Relaxed surfaces of BTiIn (P-6m2)

Miller indices refer to the conventional cell with roughly a = 3.1 Å, c = 10.6 Å. A slab's termination, or an adsorbate's site, needn't be the most stable one. Unless it was free, the lattice is the bulk crystal's, which may come from another functional.

A (0001) slab (2 B, 2 In and 2 Ti atoms), relaxed in r2SCAN:
6
Lattice="3.1118 0 0 -1.5559 2.6949 0 0 0 22.4855" pbc="T T F"
In 0 1.797 7.324
Ti 0 0 9.721
B 1.556 0.898 11.243
B 0 1.797 11.243
Ti 0 0 12.764
In 0 1.797 15.162
